Relaxed surfaces of Hf2MoIn (Fm-3m)

Miller indices refer to the conventional cell with roughly a = 6.8 Å. A slab's termination, or an adsorbate's site, needn't be the most stable one. Unless it was free, the lattice is the bulk crystal's, which may come from another functional.

A (110) slab (12 Hf, 6 In and 6 Mo atoms), relaxed in r2SCAN:
24
Lattice="4.8121 0 0 0 6.8053 0 0 0 27.0302" pbc="T T F"
In 0 3.403 7.265
Hf 2.406 1.631 7.571
Hf 2.406 5.174 7.571
Mo 0 0 7.678
Hf 0 1.702 9.841
Hf 0 5.104 9.841
Mo 2.406 3.403 9.877
In 2.406 0 10.013
Mo 0 0 12.322
Hf 2.406 1.715 12.345
In 0 3.403 12.268
Hf 2.406 5.09 12.345
Hf 0 1.687 14.685
Mo 2.406 3.403 14.708
Hf 0 5.118 14.685
In 2.406 0 14.762
In 0 3.403 17.017
Mo 0 0 17.153
Hf 2.406 1.701 17.189
Hf 2.406 5.104 17.189
Mo 2.406 3.403 19.353
Hf 0 1.771 19.459
Hf 0 5.034 19.459
In 2.406 0 19.765

A (111) slab (16 Hf, 8 In and 8 Mo atoms), relaxed in r2SCAN:
32
Lattice="4.8121 0 0 0 8.3348 0 0 0 30.7162" pbc="T T F"
In 0 2.808 7.56
Hf 2.406 1.219 8.453
Hf 0 5.694 8.512
Mo 2.406 4.144 9.481
Mo 0 0.035 9.592
Hf 2.406 6.914 10.243
Hf 0 2.81 10.42
In 2.406 1.351 11.4
In 0 5.597 11.425
Hf 0 0.008 12.444
Hf 2.406 4.167 12.386
Mo 0 2.784 13.397
Mo 2.406 6.945 13.391
Hf 2.406 1.38 14.354
Hf 0 5.565 14.365
In 2.406 4.167 15.33
In 0 0 15.386
Hf 0 2.787 16.362
Hf 2.406 6.937 16.351
Mo 2.406 1.383 17.319
Mo 0 5.557 17.325
Hf 0 0.001 18.33
Hf 2.406 4.159 18.273
In 0 2.816 19.317
In 2.406 6.905 19.292
Hf 2.406 1.357 20.296
Hf 0 5.588 20.474
Mo 2.406 4.132 21.124
Mo 0 0.024 21.236
Hf 2.406 6.808 22.205
Hf 0 2.948 22.263
In 2.406 1.359 23.156

A (331) slab (28 Hf, 14 In and 14 Mo atoms), relaxed in r2SCAN:
56
Lattice="9.6242 0 0 2.406 10.4877 0 0 0 25.9287" pbc="T T F"
In 4.813 3.209 7.556
Hf 2.31 1.672 8.058
Hf 7.352 1.708 8.062
Mo 9.598 0.078 8.523
Mo 4.777 0.153 8.494
Hf 4.809 8.987 8.723
Hf 9.624 8.987 8.724
In 2.388 7.157 8.776
In 7.23 7.213 8.792
Hf 9.612 5.48 9.429
Hf 4.821 5.565 9.439
Mo 2.433 3.877 9.897
Mo 7.195 3.873 9.911
Hf 9.627 2.311 10.206
Hf 4.813 2.253 10.298
In 2.404 0.617 10.758
In 7.227 0.62 10.751
Hf 2.405 9.375 10.939
Hf 7.219 9.383 10.969
Mo 9.621 7.686 11.34
Mo 4.814 7.709 11.354
Hf 2.405 6.053 11.65
Hf 7.223 6.068 11.665
In 9.623 4.482 12.237
In 4.819 4.493 12.269
Hf 2.41 2.839 12.59
Hf 7.22 2.833 12.596
Mo 9.625 1.111 12.949
Mo 4.812 1.097 12.98
Hf 4.808 9.857 13.339
Hf 9.623 9.862 13.333
In 2.399 8.203 13.659
In 7.22 8.214 13.691
Hf 4.813 6.642 14.279
Hf 9.62 6.628 14.263
Mo 2.404 4.987 14.575
Mo 7.221 5.009 14.589
Hf 4.813 3.321 14.99
Hf 9.624 3.312 14.96
In 2.408 1.591 15.171
In 7.209 1.588 15.177
Hf 2.405 10.443 15.63
Hf 7.215 10.384 15.723
Mo 4.785 8.819 16.032
Mo 9.648 8.823 16.018
Hf 2.397 7.131 16.49
Hf 7.23 7.216 16.5
In 9.613 5.483 17.137
Hf 2.409 3.709 17.206
Hf 7.219 3.708 17.205
In 4.83 5.538 17.153
Mo 4.838 2.13 17.406
Mo 9.659 2.055 17.435
Hf 2.502 0.536 17.87
Hf 7.085 0.5 17.867
In 2.405 9.487 18.373

A (210) slab (28 Hf, 14 In and 14 Mo atoms), relaxed in r2SCAN:
56
Lattice="6.8053 0 0 0 15.2172 0 0 0 25.652" pbc="T T F"
In 3.403 0.113 7.437
Mo 0 15.075 7.891
Hf 1.684 13.041 8.344
Hf 5.121 13.041 8.344
In 0 2.881 8.415
Hf 1.686 5.277 8.437
Hf 5.119 5.277 8.437
In 3.403 10.604 8.835
Mo 3.403 3.283 9.071
Mo 0 10.703 9.147
Hf 1.695 0.808 9.781
Hf 5.11 0.808 9.781
Hf 1.636 8.413 9.771
Hf 5.169 8.413 9.771
Mo 0 6.125 10.506
In 3.403 6.136 10.609
Mo 3.403 13.694 10.566
In 0 13.775 10.626
Hf 1.65 3.786 11.183
Hf 5.156 3.786 11.183
Hf 1.675 11.39 11.228
Hf 5.13 11.39 11.228
Mo 3.403 9.079 12.025
Mo 0 1.511 12.108
In 3.403 1.587 12.148
In 0 9.16 12.138
Hf 1.688 6.848 12.826
Hf 5.118 6.848 12.826
Hf 1.753 14.456 12.826
Hf 5.053 14.456 12.826
In 0 4.535 13.514
In 3.403 12.108 13.504
Mo 0 12.185 13.544
Mo 3.403 4.616 13.627
Hf 1.675 2.305 14.424
Hf 5.13 2.305 14.424
Hf 1.65 9.91 14.469
Hf 5.156 9.91 14.469
In 3.403 7.56 15.043
In 0 15.137 15.026
Mo 3.403 0.001 15.086
Mo 0 7.57 15.146
Hf 1.636 5.282 15.881
Hf 5.169 5.282 15.881
Hf 1.695 12.888 15.871
Hf 5.11 12.888 15.871
Mo 0 2.993 16.505
Mo 3.403 10.413 16.581
In 3.403 3.091 16.817
Hf 1.686 8.419 17.215
Hf 5.119 8.419 17.215
In 0 10.815 17.237
Hf 1.684 0.655 17.308
Hf 5.121 0.655 17.308
Mo 0 13.838 17.761
In 3.403 13.582 18.215
